Relaxed point defects in Ca3Si2P4 (P21/c)

Each is one defect in a periodic cell, named by the atoms that it adds and removes. Nearby atoms may have rearranged, and its site needn't be the most stable one. Unless it was free, the lattice is the bulk crystal's, which may come from another functional.

Ga in place of one Si atom (Ca72GaP96Si47, charge -1), relaxed in r2SCAN:
216
Lattice="9.0364 0 12.8769 0 17.2406 0 -16.7569 0 6.4309" pbc="T T T"
P -0.229 11.836 1.421
P -0.697 7.564 1.567
P -0.571 16.2 1.626
P -4.167 1.193 1.676
P -1.045 3.215 1.79
P -4.25 5.187 1.778
Si -5.908 13.08 2.666
Si 1.203 13.082 2.676
Si -2.718 2.217 3.033
Ca -3.063 16.165 3.133
Ca -3.123 7.628 3.191
Ca -6.53 9.626 3.25
Ca -2.762 11.809 3.163
Ca -6.588 1.077 3.291
Ca 0.498 1.076 3.289
Ca -6.87 5.455 3.294
Ca 0.216 5.459 3.3
Ca 0.568 9.655 3.26
Si -6.943 15.031 3.402
Si 0.118 15.028 3.392
Si -3.75 4.167 3.765
P 1.786 12.043 4.588
P -8.618 14.035 4.644
P -1.592 14.115 4.59
P -5.413 12.062 4.653
P 1.586 16.073 4.741
P -9.079 1.066 4.783
P -1.986 1.075 4.782
P -5.506 16.07 4.756
P -12.536 7.442 4.89
P -5.453 7.442 4.9
P 1.644 7.446 4.899
P -1.883 9.648 4.874
P -8.959 9.685 4.867
P -12.626 3.443 4.997
P -5.538 3.439 4.998
P 1.559 3.444 5
P -9.419 5.415 5.007
P -2.334 5.41 5.011
Si -14.292 12.789 5.876
Si -7.194 12.79 5.886
Ga -0.105 12.771 5.872
Si -11.093 6.409 6.248
Si -4.004 6.41 6.251
Si 3.088 6.416 6.255
Ca -4.04 14.069 6.34
Ca -11.503 1 6.404
Ca -4.408 0.993 6.404
Ca 2.673 0.99 6.403
Ca -11.445 9.702 6.356
Ca -4.344 9.706 6.366
Ca 2.721 9.72 6.357
Ca -11.171 14.074 6.358
Ca 2.966 14.061 6.358
Ca -15.255 3.173 6.513
Ca -8.158 3.171 6.514
Ca -1.066 3.168 6.516
Ca -14.97 7.549 6.506
Ca -7.874 7.547 6.51
Ca -0.788 7.543 6.516
Ca -14.913 16.242 6.461
Ca -7.821 16.241 6.468
Ca -0.729 16.197 6.463
Si -15.32 10.834 6.612
Si -8.226 10.836 6.618
Si -1.144 10.809 6.634
Si -12.125 4.459 6.984
Si -5.034 4.456 6.984
Si 2.06 4.459 6.988
P -13.781 13.815 7.844
P -13.868 9.786 7.944
P -9.898 11.83 7.857
P -2.818 11.819 7.892
P 4.278 11.828 7.862
P -6.696 13.804 7.873
P -10.362 7.558 7.997
P -3.279 7.552 8.006
P 3.822 7.562 8.004
P -6.784 9.799 7.974
P 0.3 9.758 7.999
P 0.415 13.857 7.962
P -13.824 1.186 8.109
P -6.736 1.181 8.118
P 0.354 1.181 8.119
P -10.248 16.184 8.087
P -3.163 16.179 8.097
P 3.929 16.179 8.089
P -10.705 3.211 8.225
P -3.618 3.207 8.229
P 3.476 3.209 8.231
P -13.912 5.184 8.214
P -6.821 5.183 8.217
P 0.271 5.179 8.222
Si -8.483 13.081 9.102
Si -1.376 13.095 9.107
Si 5.691 13.078 9.104
Si -12.381 2.216 9.466
Si -5.291 2.214 9.471
Si 1.801 2.211 9.471
Ca -12.791 7.63 9.619
Ca -5.698 7.625 9.625
Ca 1.396 7.623 9.629
Ca -12.458 11.79 9.565
Ca -5.348 11.795 9.575
Ca 1.71 11.804 9.573
Ca -12.744 16.159 9.575
Ca -5.644 16.161 9.579
Ca 1.432 16.155 9.591
Ca -9.165 1.079 9.73
Ca -2.072 1.072 9.73
Ca 5.014 1.076 9.729
Ca -9.448 5.454 9.732
Ca -2.352 5.45 9.734
Ca 4.734 5.458 9.736
Ca -9.11 9.625 9.682
Ca -2.021 9.627 9.686
Ca 5.068 9.628 9.689
Si -9.518 15.031 9.838
Si 4.657 15.029 9.838
Si -2.435 15.027 9.85
Si -13.411 4.169 10.202
Si -6.32 4.168 10.205
Si 0.775 4.164 10.208
P -7.986 12.064 11.09
P -0.908 12.065 11.106
P 6.199 12.066 11.092
P -11.19 14.04 11.073
P -4.116 14.041 11.097
P 2.993 14.032 11.09
P -11.652 1.066 11.215
P -4.563 1.068 11.224
P 2.534 1.07 11.226
P -8.073 16.068 11.192
P -0.998 16.072 11.212
P 6.108 16.064 11.19
P -8.023 7.445 11.335
P -0.933 7.441 11.344
P 6.161 7.449 11.34
P -11.525 9.675 11.304
P -4.452 9.68 11.316
P 2.647 9.689 11.314
P -8.109 3.445 11.435
P -1.015 3.44 11.439
P 6.076 3.446 11.437
P -11.994 5.417 11.444
P -4.902 5.416 11.448
P 2.191 5.415 11.454
Si -9.779 12.789 12.316
Si -2.693 12.786 12.327
Si 4.41 12.788 12.326
Si -6.576 6.412 12.687
Si 0.515 6.41 12.694
Si 7.607 6.417 12.696
Ca -6.99 1 12.839
Ca 0.107 0.997 12.842
Ca 7.195 0.997 12.847
Ca -6.935 9.703 12.799
Ca 0.158 9.708 12.796
Ca 7.255 9.711 12.808
Ca -6.652 14.073 12.796
Ca 0.44 14.07 12.792
Ca 7.535 14.078 12.807
Ca -10.739 3.171 12.949
Ca -10.452 7.548 12.949
Ca -10.406 16.238 12.901
Ca -3.312 16.243 12.909
Ca 3.792 16.241 12.908
Ca -3.639 3.172 12.95
Ca 3.451 3.174 12.954
Ca -3.359 7.547 12.951
Ca 3.737 7.554 12.955
Si -10.806 10.834 13.051
Si -3.721 10.835 13.062
Si 3.38 10.837 13.062
Si -7.608 4.461 13.421
Si -0.514 4.456 13.425
Si 6.576 4.463 13.425
P -5.395 11.829 14.305
P 1.705 11.832 14.304
P -9.276 13.803 14.305
P -2.185 13.802 14.313
P 4.912 13.799 14.308
P -5.848 7.559 14.44
P 1.247 7.562 14.442
P -9.36 9.802 14.41
P -2.271 9.802 14.415
P 4.826 9.807 14.419
P -5.737 16.185 14.526
P 1.359 16.177 14.526
P -9.31 1.184 14.552
P -2.218 1.182 14.556
P -6.188 3.211 14.661
P 0.902 3.208 14.669
P -9.396 5.185 14.651
P -2.302 5.183 14.656
Si -3.972 13.08 15.54
Si -7.863 2.219 15.904
Si -0.772 2.214 15.91
Ca -7.94 11.796 16.013
Ca -0.842 11.795 16.014
Ca -8.222 16.165 16.015
Ca -1.125 16.162 16.015
Ca -8.276 7.63 16.061
Ca -1.177 7.625 16.059
Ca -4.595 9.625 16.124
Ca -4.647 1.081 16.167
Ca -4.93 5.453 16.17
Si -5.003 15.032 16.273
Si -8.894 4.171 16.639
Si -1.802 4.168 16.643
P -3.465 12.064 17.523
P -6.676 14.037 17.509
P -3.553 16.068 17.621
P -7.135 1.07 17.652
P -7.022 9.686 17.737
P -7.477 5.418 17.882

Al in place of one Si atom (AlCa36P48Si23, atomic moments summing to 0.5 μB), relaxed in r2SCAN:
108
Lattice="-9.6652 0 6.4334 1.9447 0 12.8744 0 17.2406 0" pbc="T T T"
P -0.317 11.852 1.467
P -0.697 7.552 1.554
P -0.58 16.183 1.656
P -1.036 3.206 1.788
Si -2.713 2.215 3.025
Ca -2.803 11.81 3.146
Ca -3.066 16.168 3.141
Ca -3.122 7.624 3.186
Ca 0.228 5.448 3.289
Si 0.144 15.034 3.411
Si -3.742 4.169 3.758
P -5.422 12.085 4.658
P -1.537 14.051 4.657
P -5.496 16.074 4.747
P -1.986 1.066 4.777
P -5.442 7.443 4.899
P -1.888 9.688 4.874
P -5.529 3.44 4.991
P -2.32 5.412 5.003
Si -0.12 12.793 5.893
Si -7.203 12.858 5.862
Si -3.991 6.405 6.247
Ca -4.406 1.002 6.403
Ca -4.375 9.691 6.385
Ca -4.079 14.085 6.366
Ca -8.156 3.167 6.507
Ca -1.065 3.166 6.505
Ca -7.863 7.524 6.515
Ca -0.782 7.542 6.507
Ca -0.732 16.245 6.468
Ca -7.824 16.254 6.46
Al -8.274 10.759 6.639
Si -1.154 10.834 6.621
Si -5.024 4.45 6.98
P -2.825 11.831 7.862
P -6.723 13.801 7.877
P 0.389 13.797 7.884
P -3.251 7.542 7.996
P -6.74 9.738 8.042
P 0.298 9.805 7.965
P -6.734 1.174 8.112
P 0.355 1.174 8.111
P -3.158 16.18 8.094
P -3.607 3.202 8.224
P -6.813 5.175 8.21
P 0.27 5.17 8.205
Si -8.526 13.065 9.108
Si -1.401 13.071 9.109
Si -5.285 2.211 9.461
Ca -5.671 7.611 9.633
Ca 1.387 7.606 9.597
Ca -5.385 11.771 9.582
Ca -5.642 16.168 9.584
Ca 1.444 16.168 9.573
Ca -9.162 1.08 9.726
Ca -2.07 1.08 9.731
Ca -2.347 5.44 9.729
Ca -9.11 9.622 9.692
Ca -2.022 9.619 9.684
Si -2.431 15.025 9.842
Si -6.312 4.163 10.197
Si 0.774 4.162 10.197
P -8 12.062 11.099
P -0.905 12.061 11.101
P -4.11 14.032 11.077
P -4.557 1.065 11.214
P -8.068 16.067 11.192
P -0.98 16.064 11.189
P -8.021 7.437 11.331
P -0.941 7.434 11.331
P -4.439 9.69 11.324
P -8.103 3.435 11.424
P -1.01 3.429 11.431
P -4.891 5.401 11.445
Si -2.693 12.793 12.331
Si -6.568 6.401 12.677
Si 0.518 6.407 12.676
Ca -6.982 1.004 12.837
Ca 0.114 0.996 12.845
Ca -6.932 9.694 12.794
Ca 0.148 9.693 12.792
Ca -6.652 14.069 12.796
Ca 0.437 14.076 12.808
Ca -3.635 3.167 12.948
Ca -3.308 16.247 12.894
Ca -3.359 7.545 12.953
Si -3.715 10.832 13.075
Si -7.601 4.449 13.412
Si -0.509 4.452 13.416
P -5.396 11.828 14.311
P -2.194 13.822 14.309
P -5.845 7.546 14.425
P -2.272 9.801 14.428
P -2.216 1.176 14.549
P -5.731 16.189 14.511
P -2.299 5.184 14.647
P -6.183 3.205 14.66
Si -3.979 13.089 15.539
Si -7.862 2.211 15.895
Ca -7.943 11.767 16.036
Ca -4.617 9.612 16.135
Ca -4.645 1.087 16.161
Ca -4.926 5.452 16.163
Si -5.003 15.05 16.263
P -6.687 14.076 17.498
P -7.133 1.065 17.646
P -7.066 9.598 17.677
P -7.474 5.406 17.876

Al in place of one Si atom (AlCa36P48Si23, charge +1), loosely relaxed in r2SCAN:
108
Lattice="-9.6652 0 6.4334 1.9447 0 12.8744 0 17.2406 0" pbc="T T T"
P -0.251 11.802 1.425
P -0.69 7.561 1.568
P -0.582 16.214 1.607
P -1.04 3.213 1.791
Si -2.723 2.232 3.021
Ca -3.13 7.59 3.148
Ca -2.798 11.825 3.149
Ca -3.085 16.2 3.12
Ca 0.472 1.049 3.323
Ca 0.23 5.444 3.284
Si 0.047 15.002 3.325
Si -3.752 4.176 3.763
P -1.666 14.134 4.59
P -5.417 12.057 4.658
P -5.509 16.087 4.736
P -2.008 1.094 4.782
P -5.435 7.444 4.889
P -1.857 9.695 4.891
P -5.536 3.451 5.002
P -2.324 5.423 5.003
Al 0.202 13.406 5.72
Si -7.207 12.791 5.884
Si -3.995 6.411 6.252
Ca -4.103 14.111 6.325
Ca -4.437 1.005 6.417
Ca -4.419 9.683 6.353
Ca -7.821 16.254 6.446
Ca -8.158 3.162 6.529
Ca -1.074 3.181 6.519
Ca -0.76 7.44 6.515
Ca -7.874 7.534 6.506
Ca -0.818 16.336 6.505
Si -8.234 10.826 6.61
Si -1.248 10.583 6.739
Si -5.029 4.457 6.991
P -2.708 11.882 7.767
P -6.71 13.812 7.865
P -3.256 7.575 7.992
P -6.784 9.789 7.962
P 0.331 9.81 7.971
P 0.463 13.896 7.98
P 0.345 1.2 8.125
P -3.2 16.176 8.11
P -6.765 1.151 8.163
P -3.623 3.199 8.235
P -6.818 5.183 8.218
P 0.28 5.189 8.221
Si -8.495 13.054 9.088
Si -1.323 13.101 9.108
Si -5.3 2.204 9.481
Ca -5.692 7.614 9.617
Ca 1.436 7.59 9.649
Ca -5.4 11.794 9.57
Ca -5.67 16.135 9.604
Ca -2.092 1.08 9.742
Ca -2.357 5.45 9.728
Ca -9.085 9.622 9.682
Ca -2.015 9.6 9.737
Si -2.421 15.026 9.835
Si -6.321 4.163 10.204
Si 0.773 4.175 10.212
P -7.928 12.038 11.052
P -0.886 12.051 11.088
P -4.083 14.012 11.058
P -4.584 1.05 11.231
P -0.983 16.067 11.19
P -8.02 7.448 11.328
P -0.916 7.449 11.324
P -4.425 9.692 11.29
P -8.163 15.872 11.255
P -8.111 3.427 11.432
P -1.021 3.451 11.432
P -4.9 5.417 11.44
Si -2.674 12.781 12.321
Si -6.575 6.405 12.68
Si 0.524 6.412 12.692
Ca 0.103 1.022 12.827
Ca -6.907 9.703 12.765
Ca 0.178 9.699 12.8
Ca -6.488 14.038 12.829
Ca 0.447 14.075 12.789
Ca -6.995 0.985 12.859
Ca -3.653 3.172 12.941
Ca -3.355 7.537 12.941
Ca -3.293 16.257 12.898
Si -3.691 10.823 13.057
Si -7.604 4.449 13.413
Si -0.514 4.458 13.42
P -5.371 11.796 14.305
P -2.185 13.808 14.3
P -5.843 7.564 14.424
P -2.248 9.79 14.412
P -2.224 1.203 14.539
P -5.719 16.193 14.519
P -2.309 5.185 14.646
P -6.188 3.209 14.659
Si -3.966 13.074 15.542
Si -7.862 2.229 15.906
Ca -7.91 11.825 16.032
Ca -8.211 16.19 16.025
Ca -4.584 9.61 16.111
Ca -4.648 1.096 16.158
Ca -4.924 5.448 16.158
Si -5.003 15.033 16.269
P -6.672 14.041 17.519
P -7.13 1.085 17.654
P -7.01 9.677 17.73
P -7.467 5.41 17.894

Al in place of one Si atom (AlCa72P96Si47, charge -1), relaxed in r2SCAN:
216
Lattice="9.0364 0 12.8769 0 17.2406 0 -16.7569 0 6.4309" pbc="T T T"
P -0.228 11.836 1.424
P -0.696 7.563 1.567
P -0.571 16.204 1.624
P -4.168 1.192 1.674
P -1.044 3.214 1.791
P -4.252 5.185 1.777
Si -5.909 13.079 2.665
Si 1.202 13.085 2.677
Si -2.719 2.218 3.031
Ca -3.066 16.165 3.132
Ca -3.124 7.626 3.191
Ca -2.763 11.804 3.167
Ca -6.59 1.076 3.29
Ca 0.498 1.074 3.292
Ca -6.871 5.455 3.294
Ca 0.215 5.46 3.302
Ca -6.53 9.625 3.25
Ca 0.564 9.657 3.266
Si -6.944 15.031 3.401
Si 0.116 15.029 3.388
Si -3.752 4.166 3.765
P 1.787 12.054 4.596
P -8.619 14.034 4.643
P -1.602 14.122 4.588
P -5.414 12.062 4.653
P 1.581 16.061 4.748
P -9.08 1.064 4.782
P -1.988 1.076 4.78
P -5.508 16.071 4.756
P -12.537 7.441 4.89
P -5.455 7.441 4.9
P 1.645 7.445 4.9
P -1.888 9.635 4.868
P -8.96 9.685 4.867
P -12.627 3.442 4.997
P -5.54 3.438 4.997
P 1.559 3.443 5.001
P -9.42 5.414 5.007
P -2.335 5.407 5.011
Si -14.292 12.788 5.876
Si -7.196 12.788 5.886
Al -0.091 12.822 5.859
Si -11.094 6.409 6.247
Si -4.005 6.409 6.25
Si 3.088 6.415 6.256
Ca -4.044 14.068 6.344
Ca -11.504 0.999 6.404
Ca -4.41 0.994 6.403
Ca 2.672 0.99 6.404
Ca -11.446 9.701 6.357
Ca -4.339 9.705 6.367
Ca 2.72 9.717 6.36
Ca -11.171 14.073 6.358
Ca 2.999 14.067 6.364
Ca -15.255 3.172 6.513
Ca -8.159 3.17 6.513
Ca -1.068 3.169 6.516
Ca -14.97 7.548 6.507
Ca -7.874 7.547 6.51
Ca -0.79 7.547 6.516
Ca -14.913 16.242 6.459
Ca -7.822 16.24 6.467
Ca -0.736 16.219 6.464
Si -15.32 10.834 6.614
Si -8.227 10.835 6.618
Si -1.134 10.814 6.62
Si -12.126 4.458 6.984
Si -5.035 4.455 6.983
Si 2.06 4.459 6.989
P -13.782 13.815 7.844
P -13.869 9.786 7.946
P -9.9 11.829 7.858
P -2.823 11.818 7.888
P 4.281 11.827 7.864
P -6.697 13.804 7.872
P -3.28 7.549 8.006
P -10.363 7.557 7.997
P 3.823 7.561 8.005
P 0.301 9.749 8
P -6.785 9.798 7.973
P 0.416 13.863 7.951
P -13.826 1.183 8.112
P -6.737 1.18 8.118
P 0.355 1.182 8.12
P -10.249 16.183 8.088
P -3.164 16.182 8.096
P 3.934 16.184 8.092
P -10.706 3.21 8.225
P -3.619 3.206 8.229
P 3.476 3.208 8.231
P -13.913 5.183 8.214
P -6.822 5.182 8.217
P 0.271 5.177 8.222
Si -8.483 13.08 9.102
Si -1.38 13.094 9.096
Si 5.694 13.078 9.105
Si -12.381 2.215 9.467
Si -5.292 2.214 9.471
Si 1.802 2.211 9.472
Ca -12.792 7.629 9.62
Ca -5.698 7.625 9.624
Ca 1.394 7.622 9.628
Ca -12.463 11.787 9.568
Ca -5.345 11.793 9.573
Ca 1.707 11.801 9.566
Ca -12.745 16.158 9.576
Ca -5.644 16.161 9.579
Ca 1.432 16.153 9.589
Ca -9.165 1.079 9.73
Ca -2.073 1.073 9.731
Ca 5.016 1.078 9.732
Ca -9.448 5.454 9.732
Ca -2.352 5.451 9.734
Ca 4.734 5.458 9.736
Ca -9.11 9.624 9.682
Ca -2.02 9.629 9.676
Ca 5.07 9.627 9.69
Si -9.517 15.03 9.837
Si -2.434 15.027 9.847
Si 4.66 15.029 9.84
Si -13.412 4.168 10.202
Si -6.32 4.167 10.204
Si 0.775 4.164 10.208
P -7.984 12.063 11.09
P -0.908 12.067 11.098
P 6.201 12.066 11.093
P -11.188 14.039 11.073
P -4.114 14.042 11.095
P 2.994 14.031 11.087
P -11.653 1.065 11.216
P -4.563 1.068 11.223
P 2.534 1.067 11.226
P -8.072 16.068 11.192
P -0.997 16.071 11.21
P 6.109 16.064 11.191
P -8.022 7.444 11.335
P -0.934 7.44 11.345
P 6.162 7.448 11.34
P -11.525 9.674 11.305
P -4.451 9.678 11.315
P 2.646 9.69 11.312
P -8.109 3.444 11.435
P -1.016 3.439 11.439
P 6.076 3.446 11.437
P -11.994 5.416 11.444
P -4.902 5.415 11.447
P 2.19 5.414 11.454
Si -9.777 12.787 12.317
Si -2.692 12.785 12.323
Si 4.41 12.787 12.326
Si -6.576 6.411 12.687
Si 0.514 6.41 12.693
Si 7.608 6.416 12.696
Ca -6.989 1.001 12.84
Ca 0.106 0.996 12.841
Ca 7.194 0.999 12.847
Ca -6.934 9.702 12.798
Ca 0.156 9.708 12.793
Ca 7.255 9.709 12.81
Ca -6.65 14.072 12.794
Ca 0.439 14.069 12.789
Ca 7.536 14.077 12.808
Ca -10.738 3.17 12.949
Ca -3.64 3.172 12.95
Ca -10.451 7.547 12.949
Ca -3.359 7.547 12.95
Ca -10.402 16.24 12.901
Ca -3.311 16.243 12.908
Ca 3.792 16.239 12.908
Ca 3.449 3.174 12.953
Ca 3.736 7.555 12.953
Si -10.805 10.832 13.051
Si -3.72 10.834 13.059
Si 3.379 10.836 13.061
Si -7.607 4.46 13.421
Si -0.514 4.456 13.425
Si 6.576 4.462 13.426
P -5.394 11.828 14.303
P 1.705 11.832 14.303
P -9.274 13.803 14.305
P -2.185 13.801 14.31
P 4.913 13.797 14.308
P -5.848 7.558 14.44
P 1.246 7.563 14.441
P -9.359 9.801 14.41
P -2.271 9.802 14.414
P 4.825 9.807 14.417
P -5.736 16.184 14.525
P 1.358 16.176 14.525
P -9.309 1.184 14.552
P -2.219 1.182 14.555
P -6.188 3.211 14.661
P 0.901 3.207 14.669
P -9.396 5.184 14.651
P -2.303 5.182 14.656
Si -3.971 13.078 15.539
Si -7.862 2.218 15.904
Si -0.773 2.214 15.91
Ca -7.938 11.795 16.013
Ca -0.842 11.794 16.013
Ca -8.221 16.164 16.016
Ca -1.126 16.162 16.014
Ca -8.275 7.629 16.061
Ca -1.178 7.625 16.058
Ca -4.595 9.624 16.124
Ca -4.647 1.081 16.167
Ca -4.93 5.452 16.17
Si -5.002 15.031 16.272
Si -8.894 4.171 16.639
Si -1.803 4.167 16.643
P -3.466 12.063 17.522
P -6.675 14.036 17.509
P -3.553 16.067 17.621
P -7.135 1.069 17.653
P -7.021 9.686 17.738
P -7.476 5.418 17.882

Na in place of one Ca atom (Ca35NaP48Si24, charge +1), relaxed in r2SCAN:
108
Lattice="-9.6652 0 6.4334 1.9447 0 12.8744 0 17.2406 0" pbc="T T T"
P -0.283 11.874 1.422
P -0.701 7.557 1.558
P -1.034 3.229 1.694
P -0.841 16.643 2.297
Si -2.674 2.169 2.836
Ca -3.45 15.975 3.09
Ca -3.117 7.595 3.185
Ca -2.808 11.777 3.161
Ca 0.24 5.442 3.27
Si 0.126 15.079 3.596
Si -3.691 4.082 3.772
P -1.624 0.639 4.11
P -5.442 12.077 4.685
P -1.565 14.025 4.713
P -5.442 7.425 4.891
P -1.881 9.674 4.874
P -5.606 16.075 4.856
P -5.499 3.385 4.981
P -2.296 5.365 5.004
Si -7.23 12.815 5.919
Si -0.135 12.761 5.913
Si -3.99 6.383 6.229
Ca -4.387 0.957 6.37
Ca -0.938 3.165 6.439
Ca -4.366 9.682 6.361
Ca -4.096 14.063 6.417
Ca -8.16 3.158 6.514
Ca -7.879 7.548 6.506
Ca -0.776 7.537 6.505
Ca -0.677 16.186 6.514
Ca -7.878 16.33 6.545
Si -1.154 10.809 6.635
Si -8.252 10.854 6.632
Si -5.009 4.426 6.953
P -2.83 11.814 7.876
P 0.397 13.772 7.896
P -6.749 13.861 7.89
P -6.632 1.172 8.032
P -3.274 7.543 7.976
P -6.803 9.814 7.972
P 0.302 9.788 7.983
P 0.344 1.17 8.107
P -3.543 3.176 8.146
P -3.137 16.19 8.083
P -6.789 5.172 8.19
P 0.282 5.179 8.191
Si -1.401 13.057 9.109
Si -8.558 13.153 9.095
Si -5.24 2.214 9.416
Ca -5.695 7.625 9.613
Ca 1.401 7.625 9.622
Ca -5.402 11.794 9.578
Ca -5.643 16.177 9.581
Ca 1.444 16.156 9.576
Ca -2.074 1.096 9.72
Ca -2.352 5.458 9.699
Ca -9.128 9.627 9.678
Ca -2.034 9.608 9.68
Na -8.685 1.279 9.823
Si -2.415 15.022 9.831
Si -6.273 4.176 10.182
Si 0.765 4.18 10.193
P -4.113 14.032 11.05
P -8.033 12.095 11.062
P -0.91 12.059 11.111
P -4.562 1.081 11.195
P -0.975 16.068 11.196
P -8.015 7.448 11.326
P -0.934 7.464 11.318
P -4.462 9.685 11.308
P -7.997 16.022 11.284
P -8.054 3.489 11.448
P -1.045 3.47 11.399
P -4.875 5.436 11.432
Si -2.73 12.762 12.296
Si -6.551 6.434 12.681
Si 0.511 6.43 12.667
Ca -6.984 1.008 12.844
Ca 0.049 1.062 12.784
Ca -6.945 9.698 12.793
Ca 0.15 9.696 12.801
Ca -6.638 14.038 12.815
Ca 0.339 14.067 12.825
Ca -3.352 16.253 12.83
Ca -3.661 3.186 12.929
Ca -3.353 7.542 12.944
Si -3.735 10.814 13.067
Si -7.562 4.484 13.428
Si -0.518 4.484 13.386
P -5.41 11.809 14.317
P -2.241 13.763 14.29
P -5.83 7.573 14.438
P -2.274 9.796 14.415
P -2.293 1.16 14.496
P -5.726 16.17 14.542
P -6.184 3.204 14.682
P -2.288 5.13 14.676
Si -4.023 13.068 15.573
Si -7.882 2.22 15.901
Ca -7.943 11.785 16.033
Ca -4.597 9.611 16.131
Ca -4.686 1.094 16.169
Ca -4.909 5.442 16.163
Si -5.059 15.036 16.317
P -6.739 14.08 17.599
P -7.164 1.055 17.657
P -7.022 9.698 17.758
P -7.474 5.415 17.874

Na in place of one Ca atom (Ca35NaP48Si24, atomic moments summing to 0.4 μB), relaxed in r2SCAN:
108
Lattice="-9.6652 0 6.4334 1.9447 0 12.8744 0 17.2406 0" pbc="T T T"
P -0.229 11.815 1.434
P -0.705 7.564 1.577
P -0.626 16.11 1.627
P -1.102 3.239 1.831
Si -2.745 2.253 3.069
Ca -2.771 11.791 3.149
Ca -3.122 7.621 3.207
Ca -3.054 16.159 3.155
Ca 0.219 5.45 3.319
Si 0.156 15.032 3.38
Si -3.757 4.213 3.793
P -5.389 12.022 4.649
P -1.494 14.056 4.661
P -5.461 15.947 4.739
P -1.961 1.06 4.772
P -5.439 7.448 4.926
P -1.862 9.688 4.876
P -5.543 3.475 4.972
P -2.298 5.422 5.034
Si -7.175 12.727 5.878
Si -0.095 12.791 5.898
Si -3.991 6.39 6.271
Ca -4.541 1.007 6.356
Ca -4.35 9.682 6.368
Ca -4.04 14.049 6.354
Ca -7.87 15.912 6.417
Ca -1.034 3.136 6.516
Ca -7.875 7.537 6.53
Ca -0.79 7.53 6.516
Ca -0.688 16.292 6.451
Na -8.486 3.737 6.625
Si -8.225 10.803 6.635
Si -1.137 10.839 6.62
P -7.517 1.347 6.683
Si -5.086 4.45 6.963
P -2.812 11.827 7.863
P -6.661 13.74 7.886
P 0.401 13.816 7.881
P -3.262 7.549 8.017
P -6.776 9.779 7.991
P 0.303 9.793 7.96
P -3.149 16.208 8.079
P -3.628 3.174 8.183
P 0.266 5.135 8.228
P 0.454 1.172 8.276
P -6.782 5.227 8.275
Si -8.478 13.062 9.113
Si -1.4 13.084 9.101
Ca -9.102 1.132 9.444
Si -5.144 2.262 9.586
Ca -5.678 7.613 9.65
Ca 1.356 7.654 9.604
Ca -5.35 11.765 9.595
Ca -5.56 16.115 9.596
Ca -2.359 5.444 9.744
Ca -9.1 9.605 9.696
Ca -2.022 9.608 9.683
Ca -2.031 1.075 9.758
Si -2.418 15.045 9.842
Si -6.316 4.178 10.222
Si 0.794 4.191 10.244
P -0.906 12.049 11.078
P -7.971 12.067 11.105
P -4.1 14.047 11.081
P -8.025 16.16 11.068
P -0.971 16.057 11.209
P -4.518 1.03 11.28
P -0.971 7.466 11.344
P -4.44 9.672 11.312
P -8.088 3.414 11.448
P -8.015 7.425 11.355
P -1.008 3.447 11.45
P -4.888 5.394 11.491
Si -2.686 12.778 12.322
Si -6.571 6.394 12.713
Si 0.498 6.444 12.681
Ca -6.923 9.685 12.792
Ca 0.156 9.696 12.803
Ca 0.411 14.022 12.793
Ca -6.65 14.098 12.796
Ca -6.975 1.01 12.884
Ca 0.087 1.027 12.921
Ca -3.625 3.172 13.015
Ca -3.365 7.54 12.971
Ca -3.272 16.226 12.971
Si -3.714 10.822 13.057
Si -7.593 4.43 13.45
Si -0.526 4.488 13.439
P -5.394 11.808 14.285
P -2.177 13.778 14.311
P -2.263 9.804 14.419
P -5.856 7.563 14.451
P -2.256 1.173 14.623
P -5.723 16.179 14.553
P -6.134 3.215 14.699
P -2.307 5.217 14.663
Si -3.963 13.027 15.532
Si -7.739 2.257 16.03
Ca -7.946 11.748 15.987
Ca -4.588 9.601 16.132
Ca -8.172 16.114 16.074
Ca -4.922 5.466 16.205
Ca -4.636 1.062 16.343
Si -4.982 14.975 16.256
P -6.67 13.913 17.461
P -7.509 5.569 17.812
P -7.017 9.673 17.754
P -7.099 0.979 17.871
